Relaxed structures: P6/mmm TiB2(0001) on Cmcm CaSO4(001)

8 cells of TiB2(0001) on 3 of CaSO4(001), with [11-20] along [010]; the film is strained by +2.1% and −0.6% in the plane and +0.0% along its normal. The learned potential PET-MAD placed the film on the substrate, for up to three pairs of terminations. DFT then relaxed up to 6 Å on each side of the interface, with the rest of the substrate held and the rest of the film rigid, and the same atoms of each slab alone.

The interface (64 B, 18 Ca, 72 O, 18 S and 32 Ti atoms), relaxed in r2SCAN+rVV10:
204
Lattice="-4.1084 4.6169 0 -5.7284 -9.2339 0 0 0 46.08" pbc="T T F"
O -5.979 -3.744 6.681
O -5.439 0.873 6.681
O -0.79 0.873 6.681
O -6.846 -6.206 7.793
O -8.076 -3.164 7.799
O -3.428 -3.164 7.799
S -6.593 -3.049 7.811
S -1.944 -3.049 7.811
O -6.306 -1.589 7.793
O -1.658 -1.589 7.793
O -2.888 1.453 7.799
S -1.405 1.568 7.811
Ca -4.59 -5.302 7.902
Ca -4.05 -0.685 7.902
Ca -3.51 3.932 7.902
O -6.045 -3.658 9.057
O -5.505 0.959 9.057
O -0.857 0.959 9.057
O -4.339 -5.573 10.17
O -3.799 -0.956 10.17
O -3.259 3.661 10.17
Ca -5.799 -3.93 11.346
Ca -5.259 0.687 11.346
Ca -0.611 0.687 11.346
O -6.93 -6.093 11.363
O -8.171 -3.06 11.361
O -3.522 -3.06 11.361
S -7.861 -1.615 11.358
S -3.213 -1.615 11.358
O -6.39 -1.476 11.363
O -1.742 -1.476 11.363
O -2.982 1.557 11.361
S -2.673 3.002 11.358
O -4.347 -5.563 12.535
O -3.807 -0.946 12.535
O -3.267 3.671 12.535
O -6.03 -3.671 13.661
O -5.49 0.946 13.661
O -0.842 0.946 13.661
O -6.851 -6.185 14.841
Ca -4.575 -5.307 14.841
O -8.086 -3.148 14.841
O -3.438 -3.148 14.841
S -6.618 -3.011 14.841
S -1.969 -3.011 14.841
O -6.311 -1.568 14.841
O -1.662 -1.568 14.841
Ca -4.035 -0.69 14.841
O -2.898 1.469 14.841
S -1.429 1.606 14.841
Ca -3.495 3.927 14.841
O -6.03 -3.671 16.02
O -5.49 0.946 16.02
O -0.842 0.946 16.02
O -4.347 -5.563 17.147
O -3.807 -0.946 17.147
O -3.267 3.671 17.147
O -6.939 -6.086 18.326
Ca -5.802 -3.927 18.326
O -8.175 -3.049 18.326
O -3.526 -3.049 18.326
S -7.868 -1.606 18.326
S -3.219 -1.606 18.326
O -6.399 -1.469 18.326
O -1.751 -1.469 18.326
Ca -5.262 0.69 18.326
Ca -0.614 0.69 18.326
O -2.986 1.568 18.326
S -2.679 3.011 18.326
O -4.347 -5.563 19.506
O -3.807 -0.946 19.506
O -3.267 3.671 19.506
O -6.03 -3.671 20.632
O -5.49 0.946 20.632
O -0.842 0.946 20.632
O -6.869 -6.185 21.83
Ca -9.211 -5.3 21.849
Ca -4.593 -5.286 21.763
O -8.095 -3.144 21.802
O -3.436 -3.13 21.831
S -6.622 -3.006 21.814
S -1.961 -3.011 21.822
O -6.313 -1.559 21.802
O -1.646 -1.565 21.839
Ca -4.042 -0.701 21.849
O -2.903 1.454 21.838
S -1.43 1.597 21.822
O -6.552 -8.3 22.995
O -6.031 -3.67 22.989
O -5.48 0.927 22.995
O -4.37 -5.536 24
O -3.834 -0.901 24.3
O -3.305 3.705 24.299
O -8.148 -3.089 25.045
O -6.359 -1.498 25.042
S -7.821 -1.655 25.095
O -1.672 -1.495 25.195
O -2.967 1.49 25.193
Ca -6.324 -8.522 25.321
O -6.928 -6.13 25.327
Ca -5.769 -3.962 25.343
O -3.481 -3.061 25.327
Ca -5.284 0.677 25.321
S -3.127 -1.629 25.365
S -2.664 2.919 25.364
O -4.277 -5.636 26.321
O -3.53 -1.055 26.714
O -3.189 3.386 26.712
Ti -7.115 -6.361 28.413
Ti -4.136 -5.793 28.353
Ti -9.151 -4.079 28.448
Ti -3.222 -2.9 28.415
Ti -5.254 -0.613 28.447
Ti -2.306 -0.019 28.441
Ti -4.356 2.295 28.439
Ti -6.203 -3.471 28.555
B -1.923 -1.755 29.945
B -0.624 -0.595 29.95
B -3.977 0.557 29.949
B -2.674 1.713 29.944
B -6.729 -8.097 29.956
B -5.432 -6.943 29.953
B -8.785 -5.794 29.96
B -5.807 -5.224 29.964
B -7.485 -4.638 29.974
B -4.505 -4.066 29.964
B -7.876 -2.899 29.975
B -4.893 -2.332 29.973
B -6.575 -1.741 29.974
B -3.594 -1.175 29.962
B -6.95 -0.022 29.953
B -5.654 1.132 29.957
Ti -7.111 -6.373 31.57
Ti -4.138 -5.789 31.58
Ti -9.169 -4.06 31.573
Ti -6.19 -3.483 31.592
Ti -3.213 -2.906 31.571
Ti -5.271 -0.592 31.572
Ti -2.302 -0.021 31.569
Ti -4.352 2.291 31.569
B -6.733 -8.1 33.178
B -5.433 -6.944 33.178
B -8.787 -5.792 33.178
B -5.814 -5.215 33.178
B -7.487 -4.635 33.178
B -4.514 -4.058 33.178
B -7.868 -2.906 33.178
B -4.896 -2.329 33.178
B -1.923 -1.752 33.178
B -6.568 -1.75 33.178
B -3.596 -1.172 33.178
B -0.623 -0.595 33.178
B -6.95 -0.021 33.178
B -3.977 0.556 33.178
B -5.65 1.136 33.178
B -2.677 1.713 33.178
Ti -7.11 -6.368 34.787
Ti -4.137 -5.791 34.787
Ti -9.164 -4.059 34.787
Ti -6.191 -3.482 34.787
Ti -3.219 -2.905 34.787
Ti -5.273 -0.597 34.787
Ti -2.3 -0.02 34.787
Ti -4.354 2.289 34.787
B -6.733 -8.101 36.387
B -5.434 -6.945 36.386
B -8.787 -5.792 36.387
B -5.814 -5.215 36.387
B -7.488 -4.636 36.386
B -4.515 -4.059 36.386
B -7.868 -2.906 36.387
B -4.895 -2.329 36.387
B -6.569 -1.751 36.386
B -1.923 -1.752 36.387
B -3.597 -1.174 36.386
B -0.624 -0.597 36.386
B -6.95 -0.021 36.387
B -3.977 0.556 36.387
B -5.651 1.135 36.386
B -2.678 1.712 36.386
Ti -7.111 -6.37 38.021
Ti -4.139 -5.792 38.021
Ti -9.166 -4.061 38.021
Ti -6.193 -3.484 38.021
Ti -3.22 -2.907 38.021
Ti -5.274 -0.598 38.021
Ti -2.302 -0.021 38.021
Ti -4.356 2.287 38.021
B -6.733 -8.101 39.504
B -5.436 -6.947 39.505
B -8.787 -5.792 39.504
B -5.814 -5.215 39.504
B -7.49 -4.638 39.505
B -4.518 -4.061 39.505
B -7.869 -2.907 39.504
B -4.896 -2.33 39.504
B -6.572 -1.753 39.505
B -1.923 -1.752 39.504
B -3.599 -1.175 39.505
B -0.626 -0.598 39.505
B -6.95 -0.021 39.504
B -3.977 0.556 39.504
B -5.653 1.133 39.505
B -2.68 1.71 39.505

The strained slab of P6/mmm TiB2(0001) alone (64 B and 32 Ti atoms), relaxed in r2SCAN+rVV10:
96
Lattice="-4.1084 4.6169 0 -5.7284 -9.2339 0 0 0 25.6" pbc="T T F"
Ti -7.135 -6.337 7.285
Ti -4.162 -5.76 7.285
Ti -9.19 -4.029 7.285
Ti -6.217 -3.451 7.285
Ti -3.244 -2.874 7.285
Ti -5.298 -0.566 7.285
Ti -2.325 0.011 7.285
Ti -4.38 2.32 7.285
B -6.758 -8.07 8.808
B -5.459 -6.912 8.808
B -8.812 -5.761 8.808
B -5.839 -5.184 8.808
B -7.513 -4.604 8.808
B -2.866 -4.607 8.808
B -4.54 -4.027 8.808
B -7.893 -2.876 8.808
B -4.921 -2.299 8.808
B -6.594 -1.718 8.808
B -1.948 -1.722 8.808
B -3.622 -1.141 8.808
B -0.649 -0.564 8.808
B -4.002 0.587 8.808
B -5.676 1.167 8.808
B -2.703 1.744 8.808
Ti -7.135 -6.337 10.423
Ti -4.162 -5.76 10.423
Ti -9.189 -4.029 10.423
Ti -6.217 -3.451 10.423
Ti -3.244 -2.874 10.423
Ti -5.298 -0.566 10.423
Ti -2.325 0.011 10.423
Ti -4.38 2.32 10.423
B -6.758 -8.069 12.026
B -5.458 -6.913 12.026
B -8.812 -5.761 12.026
B -5.84 -5.184 12.026
B -7.512 -4.604 12.026
B -2.867 -4.607 12.026
B -4.54 -4.027 12.026
B -7.894 -2.876 12.026
B -4.921 -2.298 12.026
B -6.594 -1.719 12.026
B -1.948 -1.721 12.026
B -3.621 -1.142 12.026
B -0.648 -0.565 12.026
B -4.002 0.587 12.026
B -5.675 1.167 12.026
B -2.703 1.744 12.026
Ti -7.135 -6.337 13.636
Ti -4.162 -5.76 13.636
Ti -9.19 -4.029 13.636
Ti -6.217 -3.451 13.636
Ti -3.244 -2.874 13.636
Ti -5.298 -0.566 13.636
Ti -2.325 0.011 13.636
Ti -4.38 2.32 13.636
B -6.758 -8.07 15.235
B -5.459 -6.914 15.235
B -8.812 -5.761 15.235
B -5.839 -5.184 15.235
B -7.513 -4.606 15.235
B -2.867 -4.607 15.235
B -4.54 -4.029 15.235
B -7.894 -2.876 15.235
B -4.921 -2.299 15.235
B -6.595 -1.72 15.235
B -1.948 -1.721 15.235
B -3.622 -1.143 15.235
B -0.649 -0.566 15.235
B -4.002 0.587 15.235
B -5.676 1.165 15.235
B -2.703 1.743 15.235
Ti -7.137 -6.339 16.869
Ti -4.164 -5.762 16.869
Ti -9.191 -4.03 16.869
Ti -6.218 -3.453 16.869
Ti -3.245 -2.876 16.869
Ti -5.3 -0.568 16.869
Ti -2.327 0.01 16.869
Ti -4.381 2.318 16.869
B -6.758 -8.07 18.352
B -5.462 -6.916 18.353
B -8.813 -5.761 18.352
B -5.84 -5.184 18.352
B -7.516 -4.607 18.353
B -2.867 -4.607 18.352
B -4.543 -4.03 18.353
B -7.894 -2.876 18.352
B -4.921 -2.299 18.352
B -6.597 -1.722 18.353
B -1.948 -1.722 18.352
B -3.624 -1.145 18.353
B -0.652 -0.568 18.353
B -4.003 0.587 18.352
B -5.679 1.164 18.353
B -2.706 1.741 18.353

The strained slab of P6/mmm TiB2(0001) alone (64 B and 32 Ti atoms), relaxed in r2SCAN+rVV10:
96
Lattice="-4.1084 4.6169 0 -5.7284 -9.2339 0 0 0 25.6" pbc="T T F"
B -5.512 -6.896 7.224
B -7.197 -6.324 7.224
B -4.224 -5.747 7.224
B -7.566 -4.588 7.224
B -9.251 -4.015 7.224
B -4.593 -4.011 7.224
B -6.278 -3.438 7.224
B -3.305 -2.861 7.224
B -6.648 -1.702 7.224
B -3.675 -1.125 7.224
B -5.36 -0.553 7.224
B -0.702 -0.548 7.224
B -2.387 0.024 7.224
B -5.729 1.183 7.224
B -2.756 1.76 7.224
B -4.441 2.333 7.224
Ti -5.895 -5.167 8.717
Ti -2.922 -4.59 8.717
Ti -7.949 -2.859 8.717
Ti -4.976 -2.282 8.717
Ti -2.004 -1.705 8.717
Ti -4.058 0.604 8.717
Ti -1.085 1.181 8.716
Ti -3.139 3.489 8.717
B -5.518 -6.901 10.359
B -7.191 -6.319 10.359
B -4.218 -5.742 10.359
B -7.572 -4.592 10.359
B -9.245 -4.011 10.359
B -4.599 -4.015 10.359
B -6.272 -3.434 10.359
B -3.3 -2.857 10.359
B -6.653 -1.707 10.359
B -3.681 -1.13 10.359
B -0.708 -0.552 10.359
B -5.354 -0.548 10.359
B -2.381 0.029 10.359
B -5.735 1.179 10.359
B -2.762 1.756 10.359
B -4.435 2.337 10.359
Ti -5.895 -5.167 11.965
Ti -2.922 -4.59 11.965
Ti -7.949 -2.859 11.965
Ti -4.976 -2.282 11.965
Ti -2.004 -1.704 11.965
Ti -4.058 0.604 11.965
Ti -1.085 1.181 11.965
Ti -3.139 3.49 11.965
B -5.518 -6.9 13.574
B -7.191 -6.32 13.575
B -4.218 -5.743 13.575
B -7.572 -4.591 13.574
B -9.245 -4.012 13.575
B -4.599 -4.014 13.574
B -6.272 -3.434 13.575
B -3.299 -2.857 13.575
B -6.653 -1.706 13.574
B -3.681 -1.129 13.574
B -0.708 -0.551 13.574
B -5.353 -0.549 13.575
B -2.381 0.028 13.575
B -5.735 1.18 13.574
B -2.762 1.757 13.574
B -4.435 2.337 13.575
Ti -5.896 -5.167 15.165
Ti -2.923 -4.59 15.165
Ti -7.95 -2.859 15.165
Ti -4.977 -2.282 15.165
Ti -2.004 -1.705 15.165
Ti -4.059 0.604 15.165
Ti -1.086 1.181 15.165
Ti -3.14 3.489 15.165
B -5.52 -6.9 16.793
B -7.192 -6.32 16.793
B -4.219 -5.743 16.793
B -7.575 -4.592 16.793
B -9.246 -4.012 16.793
B -4.602 -4.015 16.793
B -6.274 -3.435 16.793
B -3.301 -2.857 16.793
B -6.656 -1.706 16.793
B -3.683 -1.129 16.793
B -0.71 -0.552 16.793
B -5.355 -0.549 16.793
B -2.382 0.028 16.793
B -5.737 1.179 16.793
B -2.765 1.756 16.793
B -4.437 2.337 16.793
Ti -5.897 -5.168 18.353
Ti -2.925 -4.59 18.353
Ti -7.952 -2.859 18.353
Ti -4.979 -2.282 18.353
Ti -2.006 -1.705 18.353
Ti -4.06 0.603 18.353
Ti -1.088 1.181 18.353
Ti -3.142 3.489 18.353
